Relaxed structures from a DFT study of these cases:
- rutile TiO2 with 1 Hf for Ti in 8 formula units; stress-free
- anatase TiO2 with 1 Hf for Ti in 8 formula units; stress-free
- α-PbO2-type TiO2 with 1 Hf for Ti in 8 formula units; stress-free
- brookite TiO2 with 1 Hf for Ti in 8 formula units; stress-free

They can include metastable forms, forms that only their symmetry keeps from distorting, and reference structures, such as a clean host or a free molecule. Many lattices were held, and may come from another functional. Learned potentials proposed many of the starting structures, and made any amorphous part.

A crystal, started in the rutile structure (HfTi7O16), relaxed in PBEsol with the lattice free:
{"group": "C2/m", "cell": {"a": 13.606, "b": 6.511, "c": 6.587, "beta": 118.94}, "sites": [["Hf", "2b", 0, 0.5, 0], ["O", "4i", 0.0001, 0.5, 0.6882], ["O", "4i", 0.0002, 0, 0.8065], ["O", "4i", 0.2486, 0.5, 0.9433], ["O", "4i", 0.2488, 0.5, 0.5553], ["O", "8j", 0.123, 0.195, 0.6222], ["O", "8j", 0.134, 0.2994, 0.1345], ["Ti", "2c", 0, 0, 0.5], ["Ti", "4i", 0.1258, 0, 0.108], ["Ti", "4i", 0.126, 0.5, 0.6379], ["Ti", "4i", 0.2458, 0, 0.7221]]}

A crystal, started in the rutile structure (HfTi7O16), relaxed in r2SCAN+rVV10 with the lattice free:
{"group": "C2/m", "cell": {"a": 13.63, "b": 6.505, "c": 6.565, "beta": 118.78}, "sites": [["Hf", "2b", 0, 0.5, 0], ["O", "4i", 0.0002, 0.5, 0.3123], ["O", "4i", 0.0004, 0, 0.1944], ["O", "4i", 0.2487, 0.5, 0.5533], ["O", "4i", 0.2488, 0.5, 0.9431], ["O", "8j", 0.1231, 0.195, 0.6239], ["O", "8j", 0.1336, 0.2993, 0.1331], ["Ti", "2c", 0, 0, 0.5], ["Ti", "4i", 0.126, 0.5, 0.6162], ["Ti", "4i", 0.1261, 0, 0.1416], ["Ti", "4i", 0.2459, 0, 0.7655]]}

A crystal, started in the rutile structure (HfTi7O16), relaxed in LDA with the lattice free:
{"group": "C2/m", "cell": {"a": 13.495, "b": 6.464, "c": 6.509, "beta": 118.83}, "sites": [["Hf", "2b", 0, 0.5, 0], ["O", "4i", 0.0003, 0.5, 0.3125], ["O", "4i", 0.0003, 0, 0.1945], ["O", "4i", 0.2489, 0.5, 0.9452], ["O", "4i", 0.2491, 0.5, 0.5548], ["O", "8j", 0.123, 0.1955, 0.6228], ["O", "8j", 0.1341, 0.2989, 0.1342], ["Ti", "2c", 0, 0, 0.5], ["Ti", "4i", 0.1259, 0, 0.1129], ["Ti", "4i", 0.1263, 0.5, 0.6343], ["Ti", "4i", 0.2456, 0, 0.7297]]}

A crystal, started in the columbite structure (HfTi7O16), relaxed in PBEsol with the lattice free:
{"group": "C2", "cell": {"a": 9.184, "b": 11.054, "c": 4.914, "beta": 90.48}, "sites": [["Hf", "2a", 0, 0.9103, 0], ["O", "4c", 0.1118, 0.4435, 0.3312], ["O", "4c", 0.1141, 0.5603, 0.8287], ["O", "4c", 0.1142, 0.0625, 0.8312], ["O", "4c", 0.1199, 0.9437, 0.3474], ["O", "4c", 0.1333, 0.1912, 0.3333], ["O", "4c", 0.1336, 0.3106, 0.8334], ["O", "4c", 0.1339, 0.6932, 0.3202], ["O", "4c", 0.1467, 0.8038, 0.8176], ["Ti", "2a", 0, 0.4136, 0], ["Ti", "2b", 0, 0.091, 0.5], ["Ti", "2b", 0, 0.5926, 0.5], ["Ti", "4c", 0.2427, 0.339, 0.5026], ["Ti", "4c", 0.2493, 0.6633, 0.994]]}

A crystal, started in the columbite structure (HfTi7O16), loosely relaxed in r2SCAN+rVV10 with the lattice free:
{"group": "C2", "cell": {"a": 9.178, "b": 11.053, "c": 4.92, "beta": 90.5}, "sites": [["Hf", "2a", 0, 0.9099, 0], ["O", "4c", 0.1122, 0.4439, 0.3308], ["O", "4c", 0.1146, 0.56, 0.8282], ["O", "4c", 0.1147, 0.0619, 0.831], ["O", "4c", 0.1202, 0.9439, 0.3465], ["O", "4c", 0.1328, 0.1915, 0.3331], ["O", "4c", 0.1334, 0.3103, 0.8332], ["O", "4c", 0.1336, 0.6938, 0.3195], ["O", "4c", 0.1463, 0.8036, 0.8167], ["Ti", "2a", 0, 0.4137, 0], ["Ti", "2b", 0, 0.0908, 0.5], ["Ti", "2b", 0, 0.5928, 0.5], ["Ti", "4c", 0.2428, 0.3391, 0.5025], ["Ti", "4c", 0.2496, 0.6632, 0.9941]]}

A crystal, started in the columbite structure (HfTi7O16), loosely relaxed in LDA with the lattice free:
{"group": "C2", "cell": {"a": 9.119, "b": 10.94, "c": 4.878, "beta": 90.56}, "sites": [["Hf", "2a", 0, 0.9092, 0], ["O", "4c", 0.1116, 0.444, 0.332], ["O", "4c", 0.114, 0.5599, 0.8289], ["O", "4c", 0.1141, 0.0621, 0.8314], ["O", "4c", 0.12, 0.9444, 0.3475], ["O", "4c", 0.1332, 0.1915, 0.3338], ["O", "4c", 0.1337, 0.3101, 0.8347], ["O", "4c", 0.1339, 0.694, 0.3191], ["O", "4c", 0.1469, 0.8035, 0.8158], ["Ti", "2a", 0, 0.4148, 0], ["Ti", "2b", 0, 0.09, 0.5], ["Ti", "2b", 0, 0.5925, 0.5], ["Ti", "4c", 0.2424, 0.3384, 0.5039], ["Ti", "4c", 0.2498, 0.1636, 0.0063]]}

A crystal, started in the brookite structure (1 Hf, 16 O and 7 Ti atoms), relaxed in PBEsol with the lattice free:
24
Lattice="-0.0054 0.0236 5.1639 -0.0105 5.48 0.0251 -9.2634 0.0177 0.0096" pbc="T T T"
O -6.834 4.847 0.076
O -7.111 2.117 0.245
Ti -3.4 2.224 0.74
Ti -1.222 4.978 0.73
O -4.722 3.534 0.91
O -9.196 0.866 0.964
O -4.45 0.886 1.67
O -0.104 3.602 1.655
Ti -8.145 2.244 1.893
Hf -5.893 4.972 1.871
O -2.481 2.211 2.413
O -2.131 4.933 2.416
O -7.234 0.682 2.8
O -6.781 3.317 2.805
Ti -3.425 0.529 3.306
Ti -1.211 3.315 3.322
O -9.196 2.018 3.565
O -4.687 4.672 3.586
O -4.531 1.923 4.221
O -0.154 4.743 4.238
Ti -8.107 0.577 4.479
Ti -5.815 3.206 4.462
O -2.494 0.662 4.995
O -2.131 3.399 5.001

A crystal, started in the brookite structure (1 Hf, 16 O and 7 Ti atoms), loosely relaxed in r2SCAN+rVV10 with the lattice free:
24
Lattice="-0.0048 0.024 5.1678 -0.009 5.48 0.0255 -9.2609 0.0152 0.0086" pbc="T T T"
O -6.834 4.838 0.079
O -7.105 2.107 0.244
Ti -3.4 2.225 0.742
Ti -1.22 4.979 0.732
O -4.716 3.539 0.908
O -9.194 0.867 0.961
O -4.452 0.891 1.673
O -0.099 3.606 1.659
Ti -8.141 2.242 1.893
Hf -5.887 4.974 1.869
O -2.476 2.202 2.417
O -2.134 4.925 2.418
O -7.225 0.684 2.802
O -6.782 3.321 2.806
Ti -3.423 0.531 3.311
Ti -1.211 3.315 3.327
O -9.196 2.01 3.564
O -4.683 4.668 3.584
O -4.534 1.918 4.229
O -0.148 4.737 4.244
Ti -8.104 0.573 4.478
Ti -5.816 3.207 4.463
O -2.488 0.667 4.997
O -2.133 3.405 5.004

A crystal, started in the brookite structure (1 Hf, 16 O and 7 Ti atoms), loosely relaxed in LDA with the lattice free:
24
Lattice="-0.0067 0.0247 5.1247 -0.012 5.4317 0.0263 -9.1928 0.0201 0.0119" pbc="T T T"
O -6.786 4.798 0.069
O -7.054 2.095 0.246
Ti -3.374 2.202 0.735
Ti -1.215 4.926 0.728
O -4.686 3.505 0.907
O -9.128 0.862 0.963
O -0.106 3.572 1.642
O -4.417 0.881 1.655
Ti -8.082 2.221 1.877
Hf -5.852 4.931 1.854
O -2.463 2.186 2.402
O -2.119 4.887 2.403
O -7.183 0.678 2.778
O -6.733 3.285 2.784
Ti -3.396 0.537 3.285
Ti -1.201 3.296 3.3
O -9.125 2.004 3.546
O -4.658 4.632 3.564
O -4.494 1.908 4.189
O -0.158 4.703 4.204
Ti -8.049 0.588 4.448
Ti -5.769 3.193 4.426
O -2.476 0.657 4.961
O -2.117 3.371 4.967
